Relaxed structures: P42/mnm RuO2(100) on P63/mmc Ti2InN(10-10)

3 cells of RuO2(100) on 1 of Ti2InN(10-10), with [001] along [1-210]; the film is strained by +4.4% and −1.5% in the plane and −3.4% along its normal. The learned potential PET-MAD placed the film on the substrate, for up to three pairs of terminations. DFT then relaxed up to 6 Å on each side of the interface, with the rest of the substrate held and the rest of the film rigid, and the same atoms of each slab alone.

The interface (10 In, 10 N, 36 O, 18 Ru and 20 Ti atoms), relaxed in r2SCAN+rVV10:
94
Lattice="3.0649 0 0 0 13.9992 0 0 0 40.96" pbc="T T F"
In 0.005 10.498 6.674
Ti 1.532 8.127 7.896
Ti 1.539 12.865 7.896
N 3.064 7.001 8.573
N 0.001 13.995 8.566
In 1.533 10.5 9.446
Ti 1.534 1.032 9.509
Ti 1.534 5.963 9.512
In 0.002 3.498 10.046
Ti 3.063 8.125 10.421
Ti 0.001 12.874 10.42
N 1.533 0.017 11.287
N 1.532 6.985 11.287
Ti 3.064 1.128 12.149
Ti 0.001 5.867 12.149
In 0 10.5 12.107
In 1.532 3.5 13.008
Ti 1.532 8.122 13.008
Ti 1.532 12.877 13.008
N 0 0 13.892
N 0 7 13.892
Ti 1.532 1.123 14.777
Ti 1.532 5.877 14.777
In 1.532 10.499 14.777
Ti 0 8.12 15.613
Ti 0 12.879 15.624
In 0 3.497 15.715
N 1.532 0.031 16.527
N 1.532 6.978 16.518
Ti 3.064 5.9 17.445
Ti 0 1.081 17.46
In 3.064 10.497 17.535
Ti 1.532 8.154 18.166
Ti 1.532 12.841 18.162
In 1.532 3.489 18.598
N 3.064 7.17 19.065
N 0 13.818 19.109
Ti 1.531 6.488 20.27
Ti 1.533 0.255 20.485
O 1.529 2.124 20.729
O 1.53 7.886 21.442
O 1.529 12.642 21.418
In 3.063 4.414 21.592
Ru 3.062 1.82 22.096
Ru 3.062 7.031 22.519
Ru 3.062 11.802 22.515
O 1.529 1.299 23.201
O 1.529 10.876 23.3
O 1.53 6.212 23.483
O 3.062 3.973 23.711
O 3.062 8.618 23.699
O 3.062 13.144 23.804
Ru 1.529 9.421 24.604
Ru 1.529 0.025 24.668
Ru 1.529 4.731 24.73
O 3.062 0.934 25.533
O 3.062 10.277 25.54
O 3.062 5.576 25.634
O 1.529 3.232 25.909
O 1.529 7.938 25.882
O 1.529 12.589 25.948
Ru 3.062 2.392 26.829
Ru 3.062 7.089 26.817
Ru 3.062 11.725 26.833
O 1.529 1.563 27.752
O 1.529 6.23 27.752
O 1.529 10.896 27.752
O 3.061 3.903 28.051
O 3.061 8.569 28.051
O 3.061 13.235 28.051
Ru 1.528 0.052 28.984
Ru 1.528 4.719 28.984
Ru 1.528 9.385 28.984
O 3.062 0.898 29.895
O 3.062 5.564 29.895
O 3.062 10.231 29.895
O 1.53 3.23 30.242
O 1.53 7.897 30.242
O 1.53 12.563 30.242
Ru 3.063 2.38 31.151
Ru 3.063 7.046 31.151
Ru 3.063 11.712 31.151
O 1.53 1.542 32.089
O 1.53 6.208 32.089
O 1.53 10.874 32.089
O 3.061 3.822 32.461
O 3.061 8.488 32.461
O 3.061 13.155 32.461
Ru 1.529 0.131 33.329
Ru 1.529 4.797 33.329
Ru 1.529 9.463 33.329
O 3.059 0.637 34.315
O 3.059 5.303 34.315
O 3.059 9.97 34.315

The strained slab of P42/mnm RuO2(100) alone (36 O and 18 Ru atoms), relaxed in r2SCAN+rVV10:
54
Lattice="3.0649 0 0 0 13.9992 0 0 0 25.92" pbc="T T F"
O 1.527 2.978 6.557
O 1.527 7.643 6.556
O 1.527 12.309 6.556
Ru 3.059 2.477 7.546
Ru 3.059 7.143 7.546
Ru 3.059 11.809 7.546
O 1.527 1.484 8.399
O 1.527 6.151 8.399
O 1.527 10.817 8.399
O 3.06 3.88 8.799
O 3.06 8.547 8.799
O 3.06 13.213 8.799
Ru 1.527 0.068 9.717
Ru 1.527 4.734 9.717
Ru 1.527 9.401 9.717
O 3.06 0.935 10.622
O 3.06 5.602 10.622
O 3.06 10.268 10.622
O 1.527 3.268 10.976
O 1.527 7.935 10.976
O 1.527 12.601 10.976
Ru 3.06 2.417 11.889
Ru 3.06 7.084 11.889
Ru 3.06 11.75 11.889
O 1.528 1.573 12.809
O 1.528 6.239 12.809
O 1.528 10.905 12.809
O 3.059 3.912 13.107
O 3.059 8.578 13.107
O 3.059 13.245 13.107
Ru 1.527 0.062 14.04
Ru 1.527 4.728 14.04
Ru 1.527 9.395 14.04
O 3.06 0.907 14.951
O 3.06 5.574 14.951
O 3.06 10.24 14.951
O 1.529 3.24 15.299
O 1.529 7.906 15.299
O 1.529 12.573 15.299
Ru 3.061 2.389 16.208
Ru 3.061 7.055 16.208
Ru 3.061 11.722 16.208
O 1.528 1.551 17.145
O 1.528 6.217 17.145
O 1.528 10.884 17.145
O 3.06 3.831 17.517
O 3.06 8.498 17.517
O 3.06 13.164 17.517
Ru 1.527 0.14 18.385
Ru 1.527 4.806 18.385
Ru 1.527 9.473 18.385
O 3.057 0.646 19.371
O 3.057 5.313 19.371
O 3.057 9.979 19.371
